Relaxed crystal structures

NaBi5Nb4O18 (Cm), relaxed in r2SCAN:
{"group": "Cm", "cell": {"a": 5.486, "b": 25.037, "c": 5.541, "beta": 90.85}, "sites": [["Na", "2a", 0.0022, 0, -0.0028], ["Bi", "2a", 0.4919, 0, 0.5184], ["Bi", "4b", 0.0441, 0.3008, 0.5439], ["Bi", "4b", 0.4896, 0.3004, 0.0438], ["Nb", "4b", 0.007, 0.416, 0.9744], ["Nb", "4b", 0.0087, 0.0829, 0.4698], ["O", "2a", 0.0952, 0, 0.4261], ["O", "2a", 0.4467, 0, 0.914], ["O", "4b", 0.0881, 0.3439, 0.9362], ["O", "4b", 0.2261, 0.0892, 0.1533], ["O", "4b", 0.2341, 0.4342, 0.2264], ["O", "4b", 0.2507, 0.2507, 0.2584], ["O", "4b", 0.2834, 0.2498, 0.7593], ["O", "4b", 0.3056, 0.4353, 0.7251], ["O", "4b", 0.3229, 0.0846, 0.6423], ["O", "4b", 0.4482, 0.3438, 0.4496]]}

HfNbO4 (I41md), relaxed in r2SCAN:
{"group": "I4_1md", "cell": {"a": 6.786, "c": 6.414}, "sites": [["Hf", "4a", 0, 0, 0], ["Nb", "4a", 0, 0, 0.5034], ["O", "8b", 0, 0.2944, 0.4991], ["O", "8b", 0, 0.3047, 0.0039]]}

ZrNbO4 (C2/m), relaxed in r2SCAN:
{"group": "C2/m", "cell": {"a": 13.451, "b": 3.884, "c": 6.87, "beta": 110.43}, "sites": [["Zr", "4i", 0.1924, 0, 0.2674], ["Nb", "4i", 0.0924, 0, 0.6643], ["O", "4i", 0.0561, 0, 0.334], ["O", "4i", 0.1416, 0, 0.9729], ["O", "4i", 0.2578, 0, 0.6501], ["O", "4i", 0.3732, 0, 0.3351]]}

BaPbBi4Nb4O18 (Amm2), relaxed in r2SCAN:
{"group": "Amm2", "cell": {"a": 5.589, "b": 24.874, "c": 5.601}, "sites": [["Ba", "2a", 0, 0, 0.0023], ["Pb", "2b", 0.5, 0, 0.4828], ["Bi", "4d", 0, 0.2021, 0.0349], ["Bi", "4e", 0.5, 0.1993, 0.4519], ["Nb", "4d", 0, 0.0867, 0.4963], ["Nb", "4e", 0.5, 0.0867, 0.9979], ["O", "2a", 0, 0, 0.5348], ["O", "2b", 0.5, 0, -0.0065], ["O", "4d", 0, 0.1603, 0.4425], ["O", "4e", 0.5, 0.1602, 0.0789], ["O", "8f", 0.2457, 0.087, 0.7694], ["O", "8f", 0.2475, 0.2488, 0.7567], ["O", "8f", 0.2556, 0.073, 0.2701]]}

KBi5Nb4O18 (Cm), relaxed in r2SCAN:
{"group": "Cm", "cell": {"a": 5.554, "b": 25.107, "c": 5.595, "beta": 91.19}, "sites": [["K", "2a", 0.0027, 0, -0.007], ["Bi", "2a", 0.4651, 0, 0.5428], ["Bi", "4b", 0.0341, 0.2996, 0.5754], ["Bi", "4b", 0.4878, 0.3, 0.077], ["Nb", "4b", 0.0051, 0.4142, 0.996], ["Nb", "4b", 0.4987, 0.4149, 0.4884], ["O", "2a", 0.0757, 0, 0.4731], ["O", "2a", 0.4814, 0, 0.9306], ["O", "4b", 0.0658, 0.3414, 0.9596], ["O", "4b", 0.2372, 0.0867, 0.1865], ["O", "4b", 0.2403, 0.43, 0.2405], ["O", "4b", 0.2491, 0.25, 0.28], ["O", "4b", 0.279, 0.2492, 0.7787], ["O", "4b", 0.2877, 0.4259, 0.7341], ["O", "4b", 0.3063, 0.0822, 0.6764], ["O", "4b", 0.4676, 0.3412, 0.4587]]}

BaNb2V2O11 (R-3m), relaxed in r2SCAN:
{"group": "R-3m", "cell": {"a": 5.556, "c": 28.258}, "sites": [["Ba", "3a", 0, 0, 0], ["Nb", "6c", 0, 0, 0.1306], ["V", "6c", 0, 0, 0.3982], ["O", "6c", 0, 0, 0.3402], ["O", "9d", 0.5, 0, 0.5], ["O", "18h", 0.1616, 0.8384, 0.0831]]}

BaNb2O3(PO4)2 (R-3m), relaxed in r2SCAN:
{"group": "R-3m", "cell": {"a": 5.296, "c": 29.096}, "sites": [["Ba", "3a", 0, 0, 0], ["Nb", "6c", 0, 0, 0.129], ["P", "6c", 0, 0, 0.3994], ["O", "6c", 0, 0, 0.3477], ["O", "9d", 0.5, 0, 0.5], ["O", "18h", 0.1585, 0.8415, 0.582]]}
